Relaxed point defects in Cu2SiTe3 (Pnma)

Each is one defect in a periodic cell, named by the atoms that it adds and removes. Nearby atoms may have rearranged, and its site needn't be the most stable one. Unless it was free, the lattice is the bulk crystal's, which may come from another functional.

Cu in place of one Si atom (Cu17Si7Te24, charge -3), loosely relaxed in r2SCAN:
48
Lattice="-6.9438 0 7.2848 6.9438 0 7.2848 0 12.6999 0" pbc="T T T"
Cu -2.443 1.284 2.987
Cu -2.442 5.072 2.983
Si -1.225 9.526 3.014
Te 1.423 9.532 3.048
Te 1.974 1.106 3.08
Te 1.991 5.244 3.076
Te -1.967 7.422 4.177
Cu 2.34 7.463 4.241
Te -1.94 11.637 4.175
Te -1.34 3.178 4.266
Cu 1.228 3.182 4.322
Cu 2.339 11.595 4.258
Si -2.268 3.182 6.576
Cu -1.09 7.531 6.591
Cu 5.827 7.48 6.578
Cu -1.077 11.529 6.59
Cu 5.846 11.564 6.588
Te 2.077 3.174 6.712
Si 4.605 3.172 6.715
Te 1.503 7.426 6.68
Te -5.465 7.468 6.671
Te -5.439 11.589 6.683
Te 1.519 11.638 6.695
Te -4.932 3.174 6.772
Te -1.468 1.119 7.814
Te -1.454 5.238 7.815
Te 5.466 1.109 7.892
Te 5.482 5.235 7.89
Si -4.708 9.524 7.898
Te -2.041 9.532 7.901
Si 2.231 9.526 7.851
Te 4.902 9.525 7.853
Cu -5.819 1.101 8.009
Cu 1.109 1.2 7.995
Cu 1.118 5.161 7.989
Cu -5.813 5.26 8.001
Cu -2.44 1.2 10.173
Cu -2.428 5.118 10.175
Te 1.449 9.537 10.297
Te 1.941 1.091 10.411
Te 1.947 5.268 10.407
Si -1.216 9.522 10.358
Te -1.444 3.163 11.543
Te -2.004 7.412 11.46
Te -1.991 11.626 11.47
Si 1.197 3.18 11.623
Cu 2.412 7.556 11.589
Cu 2.434 11.509 11.6

Cu in place of one Si atom (Cu17Si7Te24, charge -2, atomic moments summing to 0.8 μB), loosely relaxed in r2SCAN:
48
Lattice="-6.9438 0 7.2848 6.9438 0 7.2848 0 12.6999 0" pbc="T T T"
Cu -2.441 1.281 2.996
Cu -2.437 5.075 2.99
Si -1.232 9.526 3.021
Te 1.422 9.537 3.036
Te 1.981 1.095 3.092
Te 1.993 5.262 3.074
Te -1.969 7.42 4.181
Cu 2.347 7.49 4.244
Te -1.95 11.636 4.181
Te -1.347 3.18 4.275
Cu 1.236 3.192 4.293
Cu 2.344 11.582 4.26
Si -2.263 3.177 6.598
Cu -1.091 7.535 6.592
Cu 5.84 7.496 6.591
Cu -1.081 11.526 6.588
Cu 5.853 11.561 6.593
Te 2.075 3.161 6.687
Si 4.625 3.17 6.713
Te 1.499 7.417 6.68
Te -5.455 7.462 6.68
Te -5.435 11.599 6.69
Te 1.513 11.634 6.693
Te -4.921 3.175 6.774
Te -1.473 1.107 7.824
Te -1.467 5.247 7.824
Si 2.239 9.522 7.848
Te 5.462 1.103 7.901
Te 5.467 5.245 7.891
Si -4.696 9.525 7.893
Te -2.034 9.534 7.9
Te 4.905 9.531 7.862
Cu -5.83 1.115 8.004
Cu 1.106 1.204 7.987
Cu 1.106 5.14 7.97
Cu -5.834 5.245 7.99
Cu -2.441 1.191 10.176
Cu -2.429 5.139 10.184
Te 1.449 9.527 10.298
Te 1.944 1.095 10.401
Te 1.951 5.256 10.385
Si -1.213 9.523 10.353
Te -1.451 3.164 11.533
Te -1.993 7.425 11.476
Te -1.983 11.621 11.479
Si 1.189 3.179 11.614
Cu 2.408 7.543 11.587
Cu 2.42 11.509 11.593

Si in place of one Te atom (Cu16Si9Te23, charge -2), relaxed in r2SCAN:
48
Lattice="-6.9438 0 7.2848 6.9438 0 7.2848 0 12.6999 0" pbc="T T T"
Cu -2.384 1.204 2.934
Cu -2.375 5.137 2.946
Si -1.247 9.526 3.013
Te 1.981 1.132 3.081
Te 1.996 5.223 3.077
Te 1.419 9.537 3.065
Te -1.331 3.165 4.249
Te -1.999 7.44 4.198
Te -1.981 11.616 4.2
Cu 2.363 7.495 4.324
Cu 2.371 11.571 4.332
Si 1.371 3.18 4.494
Si -2.203 3.181 6.649
Si 4.389 3.171 6.632
Cu -1.033 7.537 6.572
Cu 5.827 7.491 6.613
Cu -1.008 11.527 6.575
Cu 5.844 11.541 6.599
Te -4.864 3.174 6.677
Si 2.023 3.177 6.706
Te 1.535 7.34 6.746
Te -5.473 7.439 6.722
Te -5.454 11.619 6.729
Te 1.564 11.734 6.758
Te -1.468 1.092 7.84
Te 5.442 1.134 7.811
Te 5.455 5.199 7.82
Te -1.443 5.264 7.847
Si 2.188 9.531 7.828
Cu 1.132 1.434 7.876
Cu 1.152 4.937 7.871
Si -4.708 9.526 7.898
Te -2.036 9.533 7.857
Te 4.864 9.526 7.869
Cu -5.868 1.209 7.979
Cu -5.859 5.15 7.974
Cu -2.39 1.193 10.223
Cu -2.379 5.163 10.229
Te 1.975 1.111 10.335
Te 1.989 5.245 10.333
Si -1.221 9.526 10.3
Te 1.434 9.533 10.303
Te -1.43 3.172 11.549
Si 1.216 3.178 11.547
Te -1.991 7.45 11.485
Te -1.974 11.609 11.475
Cu 2.357 7.511 11.604
Cu 2.366 11.552 11.611

Si in place of one Te atom (Cu16Si9Te23, charge -1, atomic moments summing to 0.6 μB), relaxed in r2SCAN:
48
Lattice="-6.9438 0 7.2848 6.9438 0 7.2848 0 12.6999 0" pbc="T T T"
Cu -2.378 1.186 2.927
Cu -2.374 5.167 2.939
Si -1.236 9.527 3.016
Te 1.98 1.12 3.088
Te 2.002 5.23 3.082
Te 1.424 9.534 3.062
Te -1.352 3.172 4.215
Te -1.988 7.445 4.206
Te -1.983 11.614 4.198
Cu 2.362 7.503 4.326
Cu 2.374 11.556 4.335
Si 1.343 3.177 4.452
Si -2.221 3.176 6.617
Si 4.424 3.178 6.626
Cu -1.055 7.522 6.593
Cu 5.847 7.494 6.599
Cu -1.06 11.532 6.586
Cu 5.853 11.535 6.59
Te -4.877 3.173 6.691
Si 2.026 3.174 6.684
Te -5.458 7.444 6.727
Te 1.515 7.388 6.739
Te -5.452 11.624 6.73
Te 1.518 11.683 6.74
Te -1.448 1.108 7.831
Te 5.419 1.12 7.798
Te -1.427 5.24 7.836
Te 5.438 5.217 7.814
Cu 1.155 1.42 7.907
Cu 1.167 4.942 7.905
Si -4.704 9.533 7.901
Te -2.038 9.528 7.863
Si 2.241 9.534 7.872
Te 4.895 9.522 7.862
Cu -5.889 1.2 7.987
Cu -5.876 5.157 7.979
Cu -2.386 1.191 10.216
Cu -2.367 5.166 10.225
Te 1.981 1.112 10.348
Te 1.991 5.249 10.347
Si -1.231 9.528 10.301
Te 1.419 9.534 10.314
Te -1.433 3.172 11.538
Te -1.987 7.448 11.482
Te -1.974 11.613 11.474
Si 1.211 3.18 11.559
Cu 2.37 7.531 11.612
Cu 2.372 11.536 11.614

Si in place of one Cu atom (Cu15Si9Te24, charge +3), loosely relaxed in r2SCAN:
48
Lattice="-6.9438 0 7.2848 6.9438 0 7.2848 0 12.6999 0" pbc="T T T"
Cu -2.327 1.18 2.971
Cu -2.389 5.184 2.956
Si -1.281 9.512 3.023
Te 1.972 1.044 3.107
Te 2.019 5.307 3.069
Te 1.381 9.49 3.097
Te -1.411 3.197 4.225
Si 1.206 3.272 4.235
Te -2.003 7.432 4.214
Te -1.989 11.612 4.209
Cu 2.427 7.541 4.386
Cu 2.437 11.411 4.375
Si 4.727 3.291 6.591
Cu -1.086 7.53 6.586
Cu 5.847 7.548 6.586
Cu -1.093 11.51 6.581
Cu 5.75 11.512 6.603
Te 2.077 3.143 6.655
Si -2.117 3.165 6.699
Te -4.863 3.29 6.672
Te 1.47 7.422 6.74
Te -5.483 7.502 6.693
Te -5.556 11.55 6.693
Te 1.471 11.613 6.723
Te -1.476 1.052 7.844
Te 5.457 1.103 7.833
Te -1.473 5.274 7.849
Te 5.44 5.31 7.858
Te -2.04 9.525 7.866
Si 2.211 9.517 7.913
Te 4.844 9.504 7.881
Si -5.822 1.133 7.955
Cu 1.109 1.166 7.975
Cu 1.103 5.144 7.969
Cu -5.892 5.23 8.006
Si -4.654 9.472 8.012
Cu -2.399 1.165 10.19
Cu -2.363 5.185 10.229
Te 2.03 1.08 10.348
Si -1.241 9.524 10.301
Te 1.987 5.267 10.368
Te 1.399 9.53 10.351
Te -1.426 3.168 11.457
Si 1.21 3.166 11.474
Te -1.972 7.437 11.488
Te -1.977 11.635 11.465
Cu 2.381 7.536 11.607
Cu 2.382 11.528 11.611

Si in place of one Cu atom (Cu15Si9Te24, charge +1), relaxed in r2SCAN:
48
Lattice="-6.9438 0 7.2848 6.9438 0 7.2848 0 12.6999 0" pbc="T T T"
Cu -2.34 5.191 2.919
Cu -2.436 1.182 3.003
Te 2.033 5.254 3.031
Si -1.259 9.517 3.044
Te 1.402 9.525 3.085
Te 1.994 1.013 3.16
Te -1.367 3.181 4.154
Si 1.245 3.204 4.226
Te -1.995 7.428 4.22
Te -1.991 11.62 4.216
Cu 2.408 7.526 4.304
Cu 2.466 11.426 4.426
Si 4.669 3.148 6.646
Si -2.096 3.247 6.612
Te -4.705 3.259 6.587
Cu 5.858 7.503 6.6
Cu -1.086 7.55 6.595
Cu 5.943 11.432 6.611
Cu -1.113 11.53 6.603
Te 2.021 3.194 6.667
Te -5.464 7.463 6.722
Te 1.486 7.494 6.686
Te 1.451 11.611 6.749
Te -5.4 11.649 6.79
Te 4.912 0.858 7.784
Te -1.489 1.122 7.814
Te 5.525 5.193 7.83
Cu -5.799 5.139 7.926
Cu 1.154 5.246 7.921
Te -1.408 5.299 7.863
Te -2.053 9.532 7.887
Si 2.231 9.544 7.925
Te 4.884 9.484 7.893
Si -6.225 1.204 8.012
Cu 1.084 1.194 7.977
Si -4.692 9.495 7.971
Cu -2.364 1.189 10.216
Cu -2.346 5.162 10.229
Te 2.034 5.304 10.307
Si -1.221 9.516 10.313
Te 1.924 1.121 10.384
Te 1.42 9.566 10.372
Te -1.396 3.174 11.522
Si 1.263 3.247 11.511
Te -1.97 7.425 11.491
Te -1.936 11.616 11.495
Cu 2.375 7.543 11.612
Cu 2.377 11.59 11.628

Si in place of one Cu atom (Cu15Si9Te24, charge +2, atomic moments summing to 0.6 μB), relaxed in r2SCAN:
48
Lattice="-6.9438 0 7.2848 6.9438 0 7.2848 0 12.6999 0" pbc="T T T"
Cu -2.397 1.184 2.987
Cu -2.37 5.179 2.952
Si -1.271 9.515 3.03
Te 2.018 5.281 3.056
Te 1.391 9.496 3.094
Te 1.963 1.027 3.158
Te -1.394 3.185 4.2
Si 1.222 3.241 4.241
Te -2.002 7.431 4.218
Te -1.988 11.618 4.209
Cu 2.418 7.529 4.364
Cu 2.444 11.408 4.403
Si 4.715 3.233 6.619
Te -4.779 3.349 6.603
Cu -1.092 7.533 6.593
Cu 5.849 7.534 6.593
Cu -1.094 11.513 6.586
Cu 5.836 11.483 6.582
Si -2.123 3.21 6.657
Te 2.063 3.158 6.668
Te 1.473 7.449 6.725
Te -5.473 7.474 6.707
Te -5.483 11.54 6.726
Te 1.472 11.615 6.745
Te 5.254 1.014 7.83
Te -1.498 1.086 7.818
Cu 1.115 5.168 7.945
Te -1.451 5.286 7.86
Te 5.483 5.265 7.853
Te -2.045 9.528 7.874
Si 2.223 9.524 7.922
Te 4.864 9.508 7.881
Si -5.939 1.144 7.972
Cu 1.087 1.184 7.979
Cu -5.843 5.217 7.97
Si -4.668 9.461 7.996
Cu -2.413 1.186 10.181
Cu -2.366 5.163 10.232
Te 2.006 5.287 10.325
Si -1.233 9.518 10.307
Te 1.972 1.103 10.367
Te 1.41 9.546 10.363
Te -1.412 3.164 11.486
Si 1.237 3.215 11.485
Te -1.971 7.427 11.488
Te -1.966 11.635 11.462
Cu 2.377 7.536 11.61
Cu 2.384 11.561 11.617
